Relaxed point defects in Se6Y4Na3S2Ag (P3m1)

Each is one defect in a periodic cell, named by the atoms that it adds and removes. Nearby atoms may have rearranged, and its site needn't be the most stable one. Unless it was free, the lattice is the bulk crystal's, which may come from another functional.

Se in place of one Y atom (Ag7Na21S14Se43Y27, charge -3), loosely relaxed in r2SCAN:
112
Lattice="2.0521 10.6632 0 10.2606 3.5544 0 4.1043 0 -27.4953" pbc="T T T"
Se 4.095 0.011 -27.378
Se 6.145 3.565 -27.369
Se 10.248 3.564 -27.375
Se 8.202 7.12 -27.371
Se 12.301 7.121 -27.374
Se 10.249 10.675 -27.372
Se 14.352 10.673 -27.373
Y 6.146 1.193 -25.829
Y 8.199 4.749 -25.827
Y 12.304 4.748 -25.834
Y 6.151 8.302 -25.832
Y 10.253 8.303 -25.827
Y 14.356 8.302 -25.824
Y 12.304 11.857 -25.825
Se 4.095 2.37 -24.209
Se 8.198 2.375 -24.209
Se 6.151 5.933 -24.204
Se 10.255 5.931 -24.206
Se 8.203 9.486 -24.206
Se 12.306 9.483 -24.206
Se 14.365 13.042 -24.212
Na 10.262 3.559 -22.353
Na 6.152 3.545 -22.347
Na 8.198 7.126 -22.337
Na 12.306 7.114 -22.346
Na 6.163 10.662 -22.337
Na 10.263 10.672 -22.342
Na 14.37 10.681 -22.344
Se 4.118 4.741 -20.552
Se 8.21 4.74 -20.557
Se 6.165 1.172 -20.516
Se 12.324 4.737 -20.534
Se 6.16 8.313 -20.503
Se 10.255 8.305 -20.531
Se 12.329 11.868 -20.544
Y 4.123 2.374 -18.887
Y 8.22 2.377 -18.889
Y 6.166 5.926 -18.892
Y 10.264 5.913 -18.897
Y 12.329 9.489 -18.924
Y 14.357 13.046 -18.859
Y 8.224 9.471 -18.823
S 6.171 3.567 -17.49
S 10.25 3.563 -17.487
S 4.107 7.107 -17.499
S 8.223 7.069 -17.503
S 12.342 7.116 -17.534
S 6.148 10.679 -17.457
S 10.313 10.674 -17.518
Na 4.085 4.921 -15.555
Na 10.645 8.052 -15.619
Na 5.997 1.318 -15.524
Na 8.176 4.79 -15.544
Na 6.016 8.39 -15.5
Na 12.135 11.792 -15.543
Na 12.45 4.643 -15.349
S 8.615 9.335 -14.573
S 4.054 2.696 -13.998
S 14.065 12.914 -14.002
S 8.063 2.412 -13.898
S 10.23 5.91 -13.893
S 6.116 6.028 -13.888
S 12.252 9.513 -13.812
Se 7.286 9.941 -12.89
Y 10.031 10.702 -12.451
Y 6.049 3.546 -12.383
Y 10.266 3.565 -12.445
Y 12.309 7.073 -12.427
Y 4.063 7.22 -12.403
Y 8.091 7.262 -12.445
Se 8.176 4.824 -10.861
Se 1.899 1.237 -10.77
Se 3.997 4.742 -10.756
Se 10.204 8.356 -10.808
Se 12.228 11.87 -10.789
Se 6.023 8.028 -10.523
Se 8.371 12.12 -10.524
Na 8.032 9.59 -9.297
Na 4.003 2.29 -9.209
Na 10.177 5.998 -9.157
Na 4.097 9.547 -9.215
Na 12.249 9.531 -9.119
Na 8.345 2.553 -9.038
Na 6.113 5.72 -9.04
Se 2.064 3.542 -6.993
Se 6.17 3.549 -6.957
Se 10.273 3.545 -6.97
Se 4.092 7.077 -6.982
Se 8.227 7.074 -6.988
Se 6.159 10.65 -7.002
Se 10.278 10.637 -6.987
Y 2.071 1.173 -5.457
Y 6.162 8.269 -5.491
Y 10.271 8.271 -5.457
Y 8.224 11.82 -5.477
Y 4.111 4.721 -5.439
Y 8.221 4.724 -5.42
Y 12.322 11.821 -5.444
Se 4.131 2.339 -3.791
Se 2.061 5.893 -3.771
Se 6.165 5.92 -3.779
Se 10.289 5.9 -3.773
Se 8.211 9.449 -3.805
Se 4.126 9.458 -3.796
Se 10.265 12.997 -3.778
Ag 2.101 3.513 -2.411
Ag 10.276 3.503 -2.426
Ag 6.177 3.552 -2.422
Ag 4.099 7.088 -2.415
Ag 8.238 7.079 -2.418
Ag 6.175 10.633 -2.414
Ag 10.257 10.61 -2.417

Se in place of one Y atom (Ag7Na21S14Se43Y27, charge -2, atomic moments summing to 0.6 μB), loosely relaxed in r2SCAN:
112
Lattice="2.0521 10.6632 0 10.2606 3.5544 0 4.1043 0 -27.4953" pbc="T T T"
Se 4.101 0.008 -27.387
Se 6.151 3.561 -27.381
Se 10.256 3.562 -27.385
Se 8.206 7.116 -27.382
Se 12.308 7.116 -27.382
Se 10.256 10.672 -27.383
Se 14.36 10.671 -27.383
Y 6.153 1.19 -25.837
Y 8.206 4.745 -25.836
Y 12.31 4.743 -25.839
Y 6.156 8.3 -25.839
Y 10.257 8.301 -25.836
Y 14.363 8.3 -25.833
Y 12.31 11.854 -25.835
Se 4.101 2.37 -24.211
Se 8.206 2.371 -24.211
Se 6.157 5.93 -24.209
Se 10.26 5.929 -24.211
Se 8.206 9.483 -24.21
Se 12.31 9.482 -24.208
Se 14.368 13.037 -24.213
Na 6.16 3.55 -22.363
Na 10.265 3.563 -22.367
Na 8.206 7.117 -22.359
Na 12.305 7.117 -22.363
Na 6.158 10.664 -22.355
Na 10.257 10.666 -22.356
Na 14.371 10.675 -22.36
Se 6.158 1.182 -20.504
Se 4.112 4.745 -20.53
Se 8.209 4.743 -20.53
Se 12.316 4.744 -20.519
Se 6.158 8.311 -20.499
Se 10.252 8.304 -20.515
Se 12.319 11.864 -20.526
Y 4.109 2.379 -18.891
Y 8.215 2.376 -18.887
Y 6.162 5.933 -18.893
Y 10.262 5.921 -18.893
Y 12.318 9.488 -18.912
Y 14.354 13.047 -18.875
Y 8.214 9.478 -18.848
S 6.166 3.572 -17.471
S 10.25 3.566 -17.463
S 4.102 7.112 -17.476
S 8.219 7.091 -17.464
S 12.327 7.118 -17.489
S 6.144 10.681 -17.452
S 10.284 10.667 -17.473
Na 10.502 8.135 -15.655
Na 6.018 1.336 -15.585
Na 8.189 4.775 -15.598
Na 4.082 4.863 -15.609
Na 6.004 8.366 -15.579
Na 12.173 11.826 -15.591
Na 12.421 4.665 -15.435
S 8.434 9.41 -14.416
S 4.076 2.657 -13.988
S 14.11 12.92 -13.992
S 8.099 2.389 -13.876
S 10.217 5.93 -13.874
S 6.142 6.024 -13.873
S 12.24 9.498 -13.828
Se 7.272 9.953 -12.552
Y 6.062 3.574 -12.451
Y 4.043 7.196 -12.458
Y 10.291 3.562 -12.449
Y 12.332 7.049 -12.427
Y 8.152 7.192 -12.388
Y 10.134 10.679 -12.413
Se 1.929 1.224 -10.778
Se 4.043 4.763 -10.777
Se 8.17 4.775 -10.833
Se 10.248 8.323 -10.782
Se 12.25 11.857 -10.789
Se 6.042 8.098 -10.589
Se 8.31 12.046 -10.611
Na 3.988 2.32 -9.156
Na 10.213 5.945 -9.1
Na 8.133 9.527 -9.134
Na 12.296 9.507 -9.071
Na 4.079 9.566 -9.143
Na 8.312 2.469 -9.005
Na 6.131 5.761 -9.008
Se 2.055 3.549 -7.019
Se 6.161 3.543 -7
Se 10.262 3.55 -7.002
Se 4.095 7.093 -7.017
Se 8.212 7.088 -7.019
Se 10.266 10.65 -7.019
Se 6.156 10.656 -7.025
Y 2.062 1.179 -5.458
Y 4.105 4.73 -5.452
Y 6.155 8.28 -5.479
Y 10.263 8.279 -5.461
Y 8.214 11.828 -5.465
Y 12.317 11.83 -5.451
Y 8.211 4.731 -5.436
Se 4.118 2.352 -3.81
Se 2.056 5.905 -3.801
Se 6.159 5.92 -3.806
Se 10.275 5.909 -3.801
Se 4.116 9.465 -3.814
Se 8.21 9.456 -3.817
Se 10.263 13.011 -3.803
Ag 2.08 3.531 -2.421
Ag 6.169 3.55 -2.427
Ag 10.271 3.519 -2.43
Ag 4.101 7.093 -2.423
Ag 8.223 7.082 -2.422
Ag 6.168 10.642 -2.423
Ag 10.261 10.63 -2.424

Na in place of one S atom (Ag7Na22S13Se42Y28, charge +1), relaxed in r2SCAN:
112
Lattice="2.0521 10.6632 0 10.2606 3.5544 0 4.1043 0 -27.4953" pbc="T T T"
Se 4.099 0.008 -27.432
Se 6.15 3.562 -27.429
Se 10.255 3.562 -27.43
Se 8.204 7.116 -27.43
Se 12.308 7.115 -27.43
Se 10.254 10.672 -27.429
Se 14.36 10.67 -27.43
Y 6.151 1.19 -25.894
Y 8.205 4.744 -25.894
Y 12.311 4.744 -25.896
Y 6.154 8.301 -25.896
Y 10.257 8.3 -25.895
Y 14.361 8.299 -25.893
Y 12.31 11.853 -25.894
Se 10.261 5.928 -24.25
Se 14.367 13.038 -24.252
Se 4.102 2.372 -24.249
Se 8.207 2.37 -24.249
Se 6.155 5.929 -24.249
Se 8.205 9.481 -24.249
Se 12.31 9.482 -24.249
Na 6.162 3.553 -22.498
Na 10.268 3.559 -22.499
Na 8.205 7.109 -22.495
Na 12.311 7.11 -22.498
Na 6.158 10.663 -22.477
Na 10.248 10.661 -22.496
Na 14.368 10.677 -22.499
Se 6.132 1.171 -20.485
Se 8.211 4.742 -20.547
Se 12.33 4.723 -20.496
Se 4.103 4.755 -20.538
Se 6.154 8.321 -20.482
Se 10.271 8.292 -20.53
Se 12.307 11.843 -20.536
Y 4.098 2.43 -18.96
Y 8.21 2.377 -18.967
Y 6.162 5.92 -18.963
Y 10.26 5.918 -18.957
Y 14.314 13.007 -18.95
Y 8.257 9.45 -18.949
Y 12.314 9.479 -18.934
S 10.241 3.55 -17.444
S 6.166 3.563 -17.449
S 4.107 7.1 -17.445
S 8.216 7.09 -17.445
S 12.306 7.117 -17.444
S 10.274 10.673 -17.45
Na 6.158 10.679 -15.89
Na 4.076 4.676 -15.701
Na 8.196 4.741 -15.693
Na 11.855 4.994 -15.695
Na 6.167 7.787 -15.693
Na 10.225 8.354 -15.699
Na 12.387 11.852 -15.7
Na 8.664 12.109 -15.703
S 4.101 2.319 -13.897
S 4.148 9.512 -13.896
S 8.161 9.507 -13.895
S 12.31 9.481 -13.867
S 8.261 2.399 -13.818
S 6.151 5.868 -13.817
S 10.208 5.962 -13.818
Y 6.158 3.531 -12.386
Y 10.28 3.572 -12.383
Y 4.097 7.108 -12.417
Y 8.184 7.121 -12.383
Y 12.312 7.118 -12.415
Y 10.266 10.661 -12.415
Y 6.156 10.665 -12.342
Se 2.055 1.205 -10.766
Se 4.1 4.733 -10.798
Se 8.207 4.738 -10.775
Se 6.139 8.287 -10.768
Se 10.258 8.301 -10.797
Se 8.224 11.838 -10.769
Se 12.321 11.849 -10.796
Na 4.111 2.379 -8.924
Na 6.153 5.917 -8.93
Na 10.251 5.928 -8.929
Na 4.097 9.481 -8.921
Na 8.216 9.473 -8.923
Na 12.314 9.477 -8.933
Na 10.268 13.027 -8.928
Se 2.052 3.554 -7.061
Se 6.159 3.555 -7.059
Se 10.26 3.555 -7.06
Se 4.105 7.107 -7.06
Se 8.209 7.108 -7.06
Se 6.158 10.663 -7.062
Se 10.263 10.661 -7.059
Y 2.054 1.184 -5.454
Y 4.105 4.736 -5.456
Y 8.21 4.738 -5.453
Y 6.159 8.292 -5.455
Y 10.262 8.291 -5.452
Y 8.21 11.846 -5.455
Y 12.315 11.846 -5.455
Se 4.107 2.366 -3.846
Se 2.057 5.921 -3.845
Se 6.158 5.918 -3.845
Se 10.263 5.92 -3.842
Se 4.109 9.475 -3.846
Se 8.213 9.476 -3.844
Se 10.264 13.029 -3.846
Ag 6.162 3.543 -2.46
Ag 10.269 3.539 -2.461
Ag 2.057 3.552 -2.459
Ag 4.111 7.102 -2.46
Ag 8.207 7.103 -2.46
Ag 6.16 10.657 -2.458
Ag 10.272 10.658 -2.459

Na in place of one S atom (Ag7Na22S13Se42Y28, charge +3), loosely relaxed in r2SCAN:
112
Lattice="2.0521 10.6632 0 10.2606 3.5544 0 4.1043 0 -27.4953" pbc="T T T"
Se 6.156 3.556 -27.452
Se 10.261 3.562 -27.454
Se 8.2 7.117 -27.451
Se 12.31 7.112 -27.454
Se 10.257 10.672 -27.452
Se 14.363 10.671 -27.454
Se 4.1 0.008 -27.45
Y 6.155 1.186 -25.94
Y 8.209 4.744 -25.948
Y 12.314 4.745 -25.94
Y 6.151 8.303 -25.941
Y 10.259 8.299 -25.947
Y 14.366 8.299 -25.949
Y 12.313 11.855 -25.947
Se 4.115 2.371 -24.266
Se 8.206 2.373 -24.273
Se 6.158 5.931 -24.276
Se 10.263 5.927 -24.274
Se 8.201 9.473 -24.263
Se 12.316 9.48 -24.29
Se 14.361 13.047 -24.265
Na 12.335 7.108 -22.664
Na 10.255 10.651 -22.667
Na 14.36 10.684 -22.666
Na 6.174 3.577 -22.628
Na 10.241 3.573 -22.623
Na 8.206 7.088 -22.625
Na 6.154 10.668 -22.597
Se 4.111 4.917 -20.597
Se 10.408 8.202 -20.601
Se 12.166 11.772 -20.593
Se 8.215 4.74 -20.513
Se 6.062 1.137 -20.412
Se 12.408 4.686 -20.415
Se 6.167 8.4 -20.418
Y 4.111 2.683 -19.127
Y 8.478 9.321 -19.129
Y 14.113 12.887 -19.127
Y 8.131 2.386 -18.942
Y 10.295 5.86 -18.941
Y 6.208 5.985 -18.943
Y 12.312 9.471 -18.871
S 10.283 3.508 -17.455
S 8.243 7.142 -17.455
S 4.113 7.168 -17.455
S 10.212 10.639 -17.458
S 6.111 3.563 -17.448
S 12.367 7.072 -17.445
Na 4.071 4.659 -15.597
Na 8.207 4.737 -15.586
Na 11.786 5.019 -15.599
Na 6.186 7.712 -15.601
Na 10.207 8.365 -15.601
Na 12.402 11.862 -15.602
Na 8.713 12.15 -15.605
Na 6.143 10.678 -15.41
S 4.102 2.289 -13.895
S 4.17 9.529 -13.894
S 8.125 9.523 -13.902
S 12.308 9.483 -13.865
S 8.288 2.414 -13.786
S 6.147 5.834 -13.787
S 10.176 5.982 -13.783
Y 4.093 7.085 -12.368
Y 12.293 7.129 -12.367
Y 10.281 10.67 -12.368
Y 6.168 3.529 -12.318
Y 10.271 3.584 -12.315
Y 8.17 7.11 -12.315
Y 6.152 10.664 -12.188
Se 4.093 4.719 -10.779
Se 10.244 8.312 -10.781
Se 12.331 11.851 -10.78
Se 2.042 1.223 -10.725
Se 8.204 4.739 -10.732
Se 6.123 8.27 -10.724
Se 8.241 11.834 -10.726
Na 12.315 9.479 -8.858
Na 4.102 2.387 -8.821
Na 6.146 5.904 -8.834
Na 10.249 5.936 -8.833
Na 4.088 9.477 -8.82
Na 8.22 9.465 -8.819
Na 10.269 13.031 -8.832
Se 2.047 3.559 -7.047
Se 6.155 3.554 -7.042
Se 10.256 3.558 -7.045
Se 4.1 7.106 -7.047
Se 8.203 7.106 -7.044
Se 6.154 10.665 -7.05
Se 10.263 10.661 -7.046
Y 2.051 1.185 -5.437
Y 4.102 4.738 -5.434
Y 8.207 4.738 -5.429
Y 6.154 8.295 -5.438
Y 10.257 8.291 -5.432
Y 8.207 11.844 -5.437
Y 12.311 11.847 -5.435
Se 4.104 2.366 -3.835
Se 2.053 5.921 -3.834
Se 6.155 5.926 -3.832
Se 10.264 5.918 -3.83
Se 4.104 9.477 -3.836
Se 8.208 9.477 -3.833
Se 10.259 13.029 -3.832
Ag 10.264 3.537 -2.48
Ag 2.057 3.551 -2.484
Ag 6.154 3.552 -2.488
Ag 4.103 7.104 -2.484
Ag 8.213 7.106 -2.486
Ag 6.156 10.656 -2.484
Ag 10.27 10.656 -2.486

Na in place of one S atom (Ag7Na22S13Se42Y28, charge +2, atomic moments summing to 0.3 μB), relaxed in r2SCAN:
112
Lattice="2.0521 10.6632 0 10.2606 3.5544 0 4.1043 0 -27.4953" pbc="T T T"
Se 4.101 0.007 -27.434
Se 6.154 3.562 -27.432
Se 10.257 3.562 -27.434
Se 8.204 7.116 -27.433
Se 12.311 7.114 -27.435
Se 10.257 10.672 -27.435
Se 14.363 10.672 -27.434
Y 6.154 1.189 -25.913
Y 8.207 4.745 -25.913
Y 12.313 4.745 -25.915
Y 6.155 8.302 -25.912
Y 10.26 8.3 -25.917
Y 14.363 8.3 -25.914
Y 12.312 11.854 -25.915
Se 4.106 2.373 -24.254
Se 8.207 2.37 -24.255
Se 6.156 5.931 -24.254
Se 10.265 5.928 -24.257
Se 8.208 9.479 -24.255
Se 12.312 9.481 -24.26
Se 14.364 13.04 -24.255
Na 6.167 3.559 -22.559
Na 10.251 3.567 -22.559
Na 8.212 7.103 -22.557
Na 12.325 7.112 -22.569
Na 10.253 10.657 -22.567
Na 14.36 10.676 -22.572
Na 6.163 10.665 -22.541
Se 4.103 4.801 -20.556
Se 10.315 8.269 -20.552
Se 12.267 11.818 -20.556
Se 6.109 1.161 -20.46
Se 8.211 4.742 -20.538
Se 12.362 4.712 -20.467
Se 6.158 8.35 -20.462
Y 8.186 2.382 -18.96
Y 4.104 2.535 -19.024
Y 6.18 5.944 -18.959
Y 10.272 5.895 -18.955
Y 8.35 9.398 -19.022
Y 14.228 12.956 -19.022
Y 12.317 9.479 -18.907
S 10.248 10.658 -17.451
S 10.262 3.538 -17.446
S 6.147 3.559 -17.448
S 4.114 7.13 -17.448
S 8.224 7.114 -17.45
S 12.329 7.097 -17.445
Na 4.075 4.677 -15.651
Na 11.822 5.01 -15.654
Na 6.175 7.746 -15.658
Na 12.386 11.853 -15.653
Na 8.69 12.126 -15.661
Na 8.198 4.739 -15.64
Na 10.22 8.352 -15.648
Na 6.148 10.674 -15.614
S 4.099 2.296 -13.902
S 4.166 9.523 -13.901
S 8.135 9.519 -13.903
S 12.308 9.48 -13.869
S 8.275 2.406 -13.806
S 6.146 5.851 -13.806
S 10.19 5.971 -13.804
Y 6.162 3.526 -12.354
Y 10.278 3.579 -12.351
Y 4.093 7.098 -12.394
Y 8.173 7.118 -12.351
Y 12.302 7.123 -12.392
Y 10.272 10.665 -12.394
Y 6.152 10.665 -12.255
Se 4.095 4.725 -10.79
Se 8.205 4.739 -10.759
Se 10.25 8.307 -10.791
Se 12.325 11.849 -10.789
Se 2.046 1.216 -10.742
Se 6.13 8.276 -10.742
Se 8.235 11.836 -10.744
Na 4.111 2.382 -8.871
Na 6.146 5.906 -8.88
Na 10.246 5.938 -8.88
Na 4.089 9.479 -8.869
Na 8.222 9.469 -8.87
Na 12.308 9.478 -8.885
Na 10.274 13.033 -8.884
Se 2.049 3.557 -7.046
Se 6.158 3.554 -7.043
Se 10.257 3.558 -7.045
Se 4.1 7.107 -7.046
Se 8.205 7.107 -7.045
Se 6.156 10.664 -7.049
Se 10.261 10.663 -7.044
Y 2.051 1.186 -5.44
Y 4.103 4.738 -5.44
Y 8.208 4.739 -5.434
Y 6.155 8.293 -5.441
Y 10.258 8.291 -5.436
Y 8.207 11.846 -5.44
Y 12.311 11.848 -5.439
Se 4.105 2.368 -3.834
Se 2.054 5.921 -3.833
Se 6.154 5.923 -3.832
Se 10.262 5.92 -3.828
Se 4.106 9.478 -3.835
Se 8.209 9.477 -3.832
Se 10.26 13.029 -3.832
Ag 6.157 3.55 -2.467
Ag 10.266 3.537 -2.464
Ag 2.057 3.552 -2.463
Ag 4.101 7.108 -2.465
Ag 8.206 7.105 -2.466
Ag 6.156 10.659 -2.465
Ag 10.268 10.656 -2.464

Na in place of one Se atom (Ag7Na22S14Se41Y28, charge +1), loosely relaxed in r2SCAN:
112
Lattice="2.0521 10.6632 0 10.2606 3.5544 0 4.1043 0 -27.4953" pbc="T T T"
Se 6.136 3.333 -27.473
Se 12.346 6.9 -27.476
Se 10.229 10.508 -27.457
Se 10.304 3.398 -27.448
Se 8.12 7.006 -27.407
Se 14.455 10.581 -27.391
Y 8.229 4.579 -25.936
Y 10.254 8.137 -25.926
Y 14.36 8.148 -25.886
Y 12.313 11.681 -25.905
Y 6.194 0.985 -25.826
Y 12.263 4.563 -25.794
Y 6.176 8.004 -25.592
Se 4.113 2.194 -24.299
Se 8.196 2.217 -24.287
Se 10.24 5.776 -24.268
Se 12.314 9.314 -24.287
Se 6.168 5.65 -24.18
Se 8.245 9.329 -24.203
Se 14.343 12.883 -24.198
Na 12.315 7.001 -22.363
Na 10.293 10.552 -22.354
Na 6.17 3.388 -22.324
Na 10.233 3.446 -22.345
Na 8.234 6.973 -22.313
Na 14.338 10.53 -22.325
Na 6.155 10.56 -22.331
Se 6.162 1.101 -20.503
Se 4.103 4.656 -20.51
Se 8.21 4.658 -20.501
Se 12.31 4.666 -20.51
Se 6.159 8.21 -20.509
Se 10.265 8.213 -20.506
Se 12.31 11.771 -20.505
Y 4.107 2.299 -18.885
Y 8.209 2.299 -18.876
Y 6.154 5.845 -18.883
Y 10.264 5.85 -18.879
Y 8.211 9.406 -18.886
Y 12.316 9.405 -18.881
Y 14.367 12.964 -18.888
S 6.157 3.487 -17.426
S 10.266 3.488 -17.429
S 4.108 7.048 -17.434
S 8.21 7.045 -17.436
S 12.318 7.043 -17.431
S 6.16 10.598 -17.434
S 10.263 10.596 -17.429
Na 4.104 4.731 -15.668
Na 8.205 4.733 -15.672
Na 12.319 4.725 -15.676
Na 6.165 8.281 -15.673
Na 10.267 8.277 -15.671
Na 8.208 11.831 -15.669
Na 12.31 11.834 -15.669
S 4.101 2.414 -13.883
S 8.211 2.416 -13.885
S 6.157 5.968 -13.882
S 10.261 5.966 -13.88
S 4.104 9.523 -13.885
S 8.211 9.52 -13.881
S 12.313 9.521 -13.88
Y 6.158 3.602 -12.444
Y 10.263 3.602 -12.44
Y 4.107 7.161 -12.443
Y 8.209 7.16 -12.442
Y 12.314 7.159 -12.439
Y 6.158 10.712 -12.445
Y 10.262 10.716 -12.443
Se 2.055 1.241 -10.808
Se 4.109 4.797 -10.806
Se 8.208 4.798 -10.81
Se 6.158 8.352 -10.806
Se 10.261 8.351 -10.807
Se 8.21 11.903 -10.807
Se 12.317 11.903 -10.806
Na 4.111 2.452 -9.005
Na 8.21 2.464 -9.009
Na 6.156 6.025 -8.995
Na 10.248 6.015 -9.007
Na 4.109 9.572 -8.995
Na 8.201 9.572 -8.996
Na 12.321 9.575 -9
Se 2.056 3.691 -7.08
Se 6.149 3.692 -7.066
Se 10.254 3.702 -7.083
Se 4.117 7.257 -7.053
Se 8.185 7.26 -7.057
Se 6.18 10.796 -7.051
Se 10.261 10.83 -7.081
Y 2.068 1.311 -5.505
Y 4.098 4.884 -5.487
Y 8.192 4.888 -5.489
Y 10.257 8.459 -5.526
Y 8.239 12.013 -5.455
Y 12.318 12.004 -5.485
Y 6.14 8.463 -5.42
Se 2.043 6.087 -3.859
Se 10.269 6.11 -3.926
Se 4.106 2.504 -3.846
Se 6.127 6.06 -3.819
Se 4.053 9.659 -3.83
Se 8.256 9.656 -3.819
Se 10.317 13.222 -3.839
Ag 6.187 3.663 -2.501
Ag 2.17 3.824 -2.503
Ag 8.115 7.344 -2.523
Ag 4.073 7.358 -2.451
Ag 6.128 10.765 -2.511
Ag 10.333 10.974 -2.418
Na 10.297 5.372 -1.329
Ag 12.035 13.498 -0.257

Na in place of one Se atom (Ag7Na22S14Se41Y28, charge +3), loosely relaxed in r2SCAN:
112
Lattice="2.0521 10.6632 0 10.2606 3.5544 0 4.1043 0 -27.4953" pbc="T T T"
Se 10.196 3.54 -27.454
Se 14.324 3.595 -27.465
Se 8.243 7.148 -27.462
Se 14.347 10.633 -27.473
Se 10.233 10.726 -27.456
Se 6.189 3.555 -27.444
Y 6.144 8.301 -25.902
Y 6.126 1.207 -25.821
Y 12.263 4.713 -25.775
Y 8.21 4.776 -25.823
Y 14.402 8.302 -25.76
Y 10.231 8.355 -25.755
Y 12.309 11.835 -25.834
Se 8.203 2.385 -24.271
Se 6.166 5.965 -24.256
Se 8.162 9.496 -24.261
Se 14.368 13.016 -24.271
Se 14.323 5.924 -24.249
Se 10.257 5.964 -24.244
Se 12.325 9.476 -24.244
Na 6.151 3.564 -22.304
Na 10.245 3.561 -22.306
Na 8.188 7.133 -22.298
Na 12.304 7.119 -22.292
Na 6.134 10.665 -22.304
Na 10.248 10.68 -22.303
Na 14.358 10.684 -22.3
Se 6.143 1.195 -20.535
Se 12.299 4.746 -20.533
Se 4.096 4.752 -20.534
Se 8.198 4.753 -20.535
Se 6.142 8.305 -20.528
Se 10.248 8.307 -20.533
Se 12.302 11.859 -20.532
Y 4.093 2.378 -18.91
Y 8.197 2.38 -18.911
Y 6.147 5.931 -18.905
Y 10.25 5.933 -18.908
Y 8.198 9.488 -18.907
Y 12.303 9.486 -18.907
Y 14.354 13.043 -18.904
S 6.148 3.558 -17.458
S 10.249 3.562 -17.458
S 4.094 7.116 -17.457
S 8.2 7.117 -17.457
S 12.304 7.116 -17.46
S 6.149 10.673 -17.457
S 10.254 10.674 -17.459
Na 4.098 4.737 -15.748
Na 8.198 4.745 -15.746
Na 12.306 4.746 -15.749
Na 6.148 8.302 -15.749
Na 10.259 8.302 -15.749
Na 8.208 11.853 -15.746
Na 12.306 11.856 -15.743
S 4.103 2.371 -13.921
S 8.202 2.374 -13.921
S 6.154 5.922 -13.921
S 10.262 5.927 -13.92
S 4.105 9.485 -13.92
S 8.204 9.479 -13.921
S 12.313 9.474 -13.921
Y 6.154 3.553 -12.51
Y 10.259 3.556 -12.517
Y 4.105 7.11 -12.518
Y 8.208 7.109 -12.518
Y 12.317 7.107 -12.511
Y 6.158 10.668 -12.512
Y 10.26 10.664 -12.52
Se 10.264 8.29 -10.852
Se 12.312 11.844 -10.864
Se 2.05 1.184 -10.844
Se 4.111 4.74 -10.845
Se 8.207 4.735 -10.847
Se 6.159 8.295 -10.849
Se 8.211 11.837 -10.845
Na 4.112 2.368 -9.15
Na 6.178 5.934 -9.163
Na 10.248 5.931 -9.166
Na 4.097 9.478 -9.194
Na 8.215 9.455 -9.156
Na 12.323 9.473 -9.192
Na 10.258 13.012 -9.187
Se 10.157 3.455 -7.124
Se 8.235 7.094 -7.066
Se 4.104 7.244 -7.124
Se 10.406 10.593 -7.106
Se 2.129 3.51 -7.033
Se 6.11 3.5 -7.012
Se 6.184 10.72 -7.03
Y 1.858 1.045 -5.71
Y 4.116 4.978 -5.701
Y 8.441 11.705 -5.67
Y 8.188 4.748 -5.492
Y 10.292 8.235 -5.474
Y 6.219 8.306 -5.497
Y 12.337 11.834 -5.353
Se 6.102 5.841 -3.872
Se 10.383 5.877 -3.867
Se 8.212 9.527 -3.856
Se 4.217 9.558 -3.859
Se 2.121 5.806 -3.833
Se 10.177 13.049 -3.839
Ag 8.22 7.004 -2.702
Ag 4.039 7.136 -2.522
Ag 10.338 10.741 -2.54
Ag 12.438 14.075 -2.522
Na 4.071 2.388 -1.494
Ag 7.967 4.396 -1.517
Ag 10.527 8.139 -1.48
Ag 6.217 8.607 -1.461
Se 8.202 7.111 -0.054
